Relaxed crystal structures

Ca3SiO5 (R3m), relaxed in PBE0:
{"group": "R3m", "cell": {"a": 7.12, "c": 25.206}, "sites": [["Ca", "9b", 0.1502, 0.8498, 0], ["Ca", "9b", 0.1664, 0.8336, 0.777], ["Ca", "9b", 0.1831, 0.8169, 0.5548], ["Si", "3a", 0, 0, 0.224], ["Si", "3a", 0, 0, 0.4381], ["Si", "3a", 0, 0, 0.6589], ["O", "3a", 0, 0, 0.0593], ["O", "3a", 0, 0, 0.1598], ["O", "3a", 0, 0, 0.3726], ["O", "3a", 0, 0, 0.5932], ["O", "3a", 0, 0, 0.8296], ["O", "3a", 0, 0, 0.9452], ["O", "9b", 0.1237, 0.8763, 0.6816], ["O", "9b", 0.1248, 0.8752, 0.4601], ["O", "9b", 0.2082, 0.7918, 0.911]]}

CaSi4(CN2)3N4 (P2), relaxed in PBE0:
{"group": "P2", "cell": {"a": 5.513, "b": 4.817, "c": 19.387, "beta": 106.43}, "sites": [["Ca", "1d", 0.5, 0.2922, 0.5], ["Ca", "1b", 0, 0.7836, 0.5], ["Si", "2e", 1.0151, 0.2815, 0.1492], ["Si", "2e", 0.7116, 0.781, 0.1511], ["Si", "2e", 0.5864, 0.2807, 0.2207], ["Si", "2e", 0.2817, 0.7815, 0.2217], ["C", "1a", 0, 0.2357, 0], ["C", "1c", 0.5, 0.7275, 0], ["C", "2e", 0.7543, 0.1997, 0.3705], ["C", "2e", 0.2852, 0.7042, 0.3695], ["N", "2e", 1.0069, 0.6276, 0.1702], ["N", "2e", 0.7594, 0.1287, 0.1692], ["N", "2e", 0.5391, 0.6287, 0.2027], ["N", "2e", 0.2904, 0.1277, 0.2007], ["N", "2e", 0.9865, 0.2312, 0.0607], ["N", "2e", 0.5518, 0.7217, 0.0643], ["N", "2e", 0.7478, 0.227, 0.308], ["N", "2e", 0.31, 0.7357, 0.3102], ["N", "2e", 0.7755, 0.1719, 0.4341], ["N", "2e", 0.2723, 0.673, 0.4306]]}

MgSi4(CN2)3N4 (P2), relaxed in PBE0:
{"group": "P2", "cell": {"a": 5.43, "b": 4.836, "c": 18.763, "beta": 102.36}, "sites": [["Mg", "1d", 0.5, 0.4017, 0.5], ["Mg", "1b", 0, 0.897, 0.5], ["Si", "2e", 0.9727, 0.2819, 0.1509], ["Si", "2e", 0.6651, 0.7816, 0.1529], ["Si", "2e", 0.5278, 0.2811, 0.2251], ["Si", "2e", 0.2188, 0.7821, 0.2252], ["C", "1a", 0, 0.2345, 0], ["C", "1c", 0.5, 0.7301, 0], ["C", "2e", 0.6859, 0.1931, 0.378], ["C", "2e", 0.2125, 0.6986, 0.3773], ["N", "2e", 0.9583, 0.6275, 0.1712], ["N", "2e", 0.7101, 0.1279, 0.1715], ["N", "2e", 0.4844, 0.628, 0.2068], ["N", "2e", 0.2342, 0.1274, 0.2045], ["N", "2e", 0.9676, 0.2297, 0.0613], ["N", "2e", 0.5206, 0.7242, 0.0649], ["N", "2e", 0.6677, 0.2298, 0.3136], ["N", "2e", 0.2163, 0.7368, 0.3143], ["N", "2e", 0.7126, 0.1569, 0.4433], ["N", "2e", 0.2125, 0.6593, 0.4415]]}

Ca2SiO3(CN2) (P-62m), relaxed in PBE0:
{"group": "P-62m", "cell": {"a": 6.654, "c": 9.857}, "sites": [["Ca", "6i", 0.6626, 0, 0.2555], ["Si", "3f", 0.2635, 0, 0], ["O", "3f", 0.77, 0, 0], ["O", "6i", 0.364, 0, 0.1462], ["C", "1b", 0, 0, 0.5], ["C", "2d", "1/3", "2/3", 0.5], ["N", "2e", 0, 0, 0.3755], ["N", "4h", "1/3", "2/3", 0.3758]]}

Ca3Si2O4(CN2)3 (P-31m), relaxed in PBE0:
{"group": "P-31m", "cell": {"a": 6.706, "c": 19.763}, "sites": [["Ca", "6k", 0.6617, 0, 0.1213], ["Ca", "1b", 0, 0, 0.5], ["Ca", "2d", "1/3", "2/3", 0.5], ["Si", "6k", 0.2585, 0, 0.2471], ["O", "6k", 0.7743, 0, 0.2472], ["O", "6k", 0.3653, 0, 0.1757], ["C", "1a", 0, 0, 0], ["C", "2c", "1/3", "2/3", 0], ["C", "6k", 0.3582, 0, 0.38], ["N", "2e", 0, 0, 0.0621], ["N", "4h", "1/3", "2/3", 0.0619], ["N", "6k", 0.3916, 0, 0.3197], ["N", "6k", 0.3351, 0, 0.4411]]}

Si2(CN2)N2 (Aea2), relaxed in PBE0:
{"group": "Aea2", "cell": {"a": 5.484, "b": 13.899, "c": 4.857}, "sites": [["Si", "8b", 0.9022, 0.2027, 0.2815], ["C", "4a", 0, 0, 0.2353], ["N", "8b", 0.8733, 0.2292, 0.6262], ["N", "8b", 0.9663, 0.0852, 0.2304]]}

NaAlSi8(CN2)6N8 (P2), relaxed in PBE0:
{"group": "P2", "cell": {"a": 5.476, "b": 4.861, "c": 18.433, "beta": 98.12}, "sites": [["Na", "1d", 0.5, 0.5729, 0.5], ["Al", "1b", 0, 1.0706, 0.5], ["Si", "2e", 0.937, 0.2816, 0.1515], ["Si", "2e", 0.6327, 0.7821, 0.1539], ["Si", "2e", 0.4721, 0.2816, 0.2256], ["Si", "2e", 0.1661, 0.7824, 0.2244], ["C", "1a", 0, 0.2337, 0], ["C", "1c", 0.5, 0.7366, 0], ["C", "2e", 0.674, 0.2497, 0.3772], ["C", "2e", 0.1489, 0.8027, 0.3762], ["N", "2e", 0.9189, 0.6267, 0.1713], ["N", "2e", 0.6737, 0.1265, 0.174], ["N", "2e", 0.4355, 0.6271, 0.2067], ["N", "2e", 0.1873, 0.1265, 0.2032], ["N", "2e", 0.9473, 0.2289, 0.061], ["N", "2e", 0.5108, 0.7313, 0.0654], ["N", "2e", 0.5688, 0.2256, 0.3157], ["N", "2e", 0.1326, 0.7276, 0.3133], ["N", "2e", 0.7694, 0.2735, 0.4404], ["N", "2e", 0.1687, 0.8606, 0.4405]]}

NaAlSi6O(CN2)4N6 (P21), relaxed in PBE0:
{"group": "P2_1", "cell": {"a": 5.485, "b": 4.865, "c": 27.184, "beta": 93.35}, "sites": [["Na", "2a", 0.6369, 0.5756, 0.2909], ["Al", "2a", 0.1369, 0.0742, 0.2909], ["Si", "2a", 0.1701, 0.2801, 0.0578], ["Si", "2a", 0.8671, 0.7799, 0.0579], ["Si", "2a", 0.6843, 0.2801, 0.1063], ["Si", "2a", 0.3806, 0.7802, 0.1059], ["Si", "2a", 0.5906, 0.2829, 0.4756], ["Si", "2a", 0.8955, 0.7825, 0.4759], ["O", "2a", 0.2116, 0.2298, -0.0002], ["C", "2a", 0.8461, 0.2529, 0.2083], ["C", "2a", 0.3239, 0.8034, 0.208], ["C", "2a", 0.4263, 0.2552, 0.3736], ["C", "2a", 0.9508, 0.8026, 0.3739], ["N", "2a", 0.1466, 0.6244, 0.0711], ["N", "2a", 0.8995, 0.1239, 0.0718], ["N", "2a", 0.6521, 0.6243, 0.0925], ["N", "2a", 0.4058, 0.1245, 0.0921], ["N", "2a", 0.759, 0.2292, 0.1669], ["N", "2a", 0.3296, 0.7241, 0.166], ["N", "2a", 0.9232, 0.2766, 0.2508], ["N", "2a", 0.3227, 0.8646, 0.2511], ["N", "2a", 0.3499, 0.2774, 0.331], ["N", "2a", 0.9515, 0.8641, 0.3308], ["N", "2a", 0.5123, 0.2331, 0.4151], ["N", "2a", 0.9457, 0.723, 0.4158], ["N", "2a", 0.624, 0.6269, 0.4896], ["N", "2a", 0.8701, 0.1277, 0.489]]}

NaAlSi6O(CN2)4N6 (P21), relaxed in r2SCAN:
{"group": "P2_1", "cell": {"a": 5.473, "b": 4.856, "c": 27.176, "beta": 91.61}, "sites": [["Na", "2a", 0.1306, 0.1113, 0.2908], ["Al", "2a", 0.63, 0.594, 0.2909], ["Si", "2a", 0.1619, 0.2761, 0.0575], ["Si", "2a", 0.8574, 0.7758, 0.0578], ["Si", "2a", 0.6693, 0.2753, 0.1061], ["Si", "2a", 0.3635, 0.7767, 0.1062], ["Si", "2a", 0.5931, 0.2801, 0.4759], ["Si", "2a", 0.9, 0.7821, 0.4754], ["O", "2a", 0.2162, 0.2228, -0.0003], ["C", "2a", 0.7739, 0.3048, 0.2074], ["C", "2a", 0.3631, 0.7638, 0.2088], ["C", "2a", 0.4862, 0.3066, 0.3746], ["C", "2a", 0.8981, 0.7667, 0.3729], ["N", "2a", 0.1362, 0.6211, 0.0708], ["N", "2a", 0.8874, 0.1211, 0.0708], ["N", "2a", 0.6387, 0.6212, 0.0932], ["N", "2a", 0.3911, 0.1213, 0.0923], ["N", "2a", 0.7422, 0.2128, 0.1663], ["N", "2a", 0.2969, 0.7255, 0.1664], ["N", "2a", 0.8131, 0.3809, 0.2495], ["N", "2a", 0.4148, 0.7976, 0.2522], ["N", "2a", 0.447, 0.3813, 0.3325], ["N", "2a", 0.8449, 0.7987, 0.3295], ["N", "2a", 0.5177, 0.2161, 0.4158], ["N", "2a", 0.9661, 0.7307, 0.4152], ["N", "2a", 0.6246, 0.6265, 0.4884], ["N", "2a", 0.8721, 0.1267, 0.4893]]}

NaAlSi6O(CN2)4N6 (P1), relaxed in PBE0:
{"group": "P1", "cell": {"a": 5.485, "b": 4.863, "c": 27.475, "alpha": 84.92, "beta": 87.2, "gamma": 90}, "sites": [["Na", "1a", 1.0185, 0.9387, 0.289], ["Na", "1a", -0.01, 0.3536, 0.4585], ["Al", "1a", 0.5162, 0.4266, 0.2904], ["Al", "1a", 0.4922, 0.8431, 0.457], ["Si", "1a", 0.1495, 0.2487, 0.0572], ["Si", "1a", 0.8461, 0.7474, 0.0576], ["Si", "1a", 0.6384, 0.2234, 0.1052], ["Si", "1a", 0.3338, 0.7249, 0.1053], ["Si", "1a", 0.3723, 0.4561, 0.6422], ["Si", "1a", 0.6783, 0.9564, 0.6421], ["Si", "1a", 0.8611, 0.4328, 0.6896], ["Si", "1a", 0.1661, 0.9317, 0.6909], ["Si", "1a", 0.6833, 0.3291, 0.8955], ["Si", "1a", 0.3798, 0.8296, 0.894], ["Si", "1a", 0.1715, 0.3059, 0.9424], ["Si", "1a", 0.8682, 0.8049, 0.9428], ["O", "1a", 0.2229, 0.2296, -0.0003], ["O", "1a", 0.7984, 0.7229, 0.0003], ["C", "1a", 0.6974, 0.1919, 0.2069], ["C", "1a", 0.2909, 0.65, 0.2076], ["C", "1a", 0.3088, 0.1347, 0.3749], ["C", "1a", 0.6997, 0.6356, 0.3725], ["C", "1a", 0.309, 0.5274, 0.5406], ["C", "1a", 0.7182, 0.9808, 0.5398], ["C", "1a", 0.7723, 0.3343, 0.7925], ["C", "1a", 0.2747, 0.8355, 0.7923], ["N", "1a", 0.1184, 0.5859, 0.0708], ["N", "1a", 0.8713, 0.0855, 0.0708], ["N", "1a", 0.6127, 0.5751, 0.0921], ["N", "1a", 0.3669, 0.0757, 0.0912], ["N", "1a", 0.6856, 0.135, 0.1653], ["N", "1a", 0.2466, 0.6461, 0.1651], ["N", "1a", 0.7156, 0.2344, 0.2494], ["N", "1a", 0.321, 0.6506, 0.251], ["N", "1a", 0.3097, 0.2003, 0.3312], ["N", "1a", 0.7126, 0.6144, 0.3287], ["N", "1a", 0.6986, 0.6573, 0.4162], ["N", "1a", 0.2961, 0.0696, 0.4187], ["N", "1a", 0.2925, 0.6105, 0.498], ["N", "1a", 0.6879, 0.0271, 0.4964], ["N", "1a", 0.3183, 0.4308, 0.5825], ["N", "1a", 0.7623, 0.9314, 0.5822], ["N", "1a", 0.3997, 0.7936, 0.6561], ["N", "1a", 0.6462, 0.2954, 0.6547], ["N", "1a", 0.8948, 0.7841, 0.6767], ["N", "1a", 0.1408, 0.2831, 0.6772], ["N", "1a", 0.771, 0.3501, 0.7488], ["N", "1a", 0.2091, 0.8511, 0.7511], ["N", "1a", 0.7737, 0.3078, 0.8363], ["N", "1a", 0.3407, 0.8108, 0.8335], ["N", "1a", 0.6498, 0.6668, 0.9088], ["N", "1a", 0.4039, 0.167, 0.9078], ["N", "1a", 0.1457, 0.6566, 0.9281], ["N", "1a", 0.8979, 0.1564, 0.9302]]}
